Relaxed point defects in Pt7Au (Fm-3m)

Each is one defect in a periodic cell, named by the atoms that it adds and removes. Nearby atoms may have rearranged, and its site needn't be the most stable one. Unless it was free, the lattice is the bulk crystal's, which may come from another functional.

One Pt vacancy (Au6Pt41), relaxed in r2SCAN:
47
Lattice="7.9203 3.9602 -3.9602 3.9602 -7.9203 -3.9602 -7.9203 3.9602 -3.9602" pbc="T T T"
Pt 3.97 -1.957 -9.908
Pt 1.986 0.053 -9.91
Pt 1.981 3.915 -9.888
Au 3.966 0.1 -8.02
Pt 1.986 1.989 -7.973
Au 0.02 -3.956 -7.914
Pt 3.96 -3.955 -7.915
Au 7.901 -3.953 -7.916
Pt -3.96 -3.897 -7.858
Pt -1.986 -1.989 -7.868
Pt 2.005 -1.951 -7.935
Pt 5.92 -1.955 -7.941
Pt 9.901 -1.992 -7.875
Pt 0 0 -7.92
Pt -2.005 1.951 -7.906
Au -0.02 3.956 -7.927
Pt -1.981 -3.915 -5.953
Pt 2.005 0.015 -5.97
Pt 5.92 0.02 -5.965
Pt 3.97 1.988 -5.964
Pt 1.99 3.95 -5.97
Pt 3.95 -5.948 -5.917
Pt 2 -3.98 -5.915
Pt 5.915 -3.975 -5.911
Pt 0.034 -1.983 -5.938
Pt 3.96 -1.98 -5.94
Pt 7.886 -1.978 -5.943
Pt -1.986 -0.053 -5.931
Pt -3.97 1.957 -5.932
Pt 0 1.993 -5.927
Pt -1.98 3.96 -5.94
Pt 0 -3.96 -3.96
Pt -1.981 -1.968 -4.005
Pt -3.96 -0.063 -4.023
Au 0.02 -0.007 -3.964
Pt 3.96 -0.005 -3.965
Pt -5.94 1.98 -3.96
Pt -1.99 1.951 -3.97
Pt 1.98 1.98 -3.96
Au 3.955 -4.06 -3.86
Pt 2 -2.005 -3.94
Pt 5.95 2.01 -3.95
Pt 0 -1.964 -1.964
Pt -1.98 0 -1.98
Pt 1.97 0.01 -1.951
Pt -3.96 1.964 -1.996
Pt 3.96 1.967 -1.993
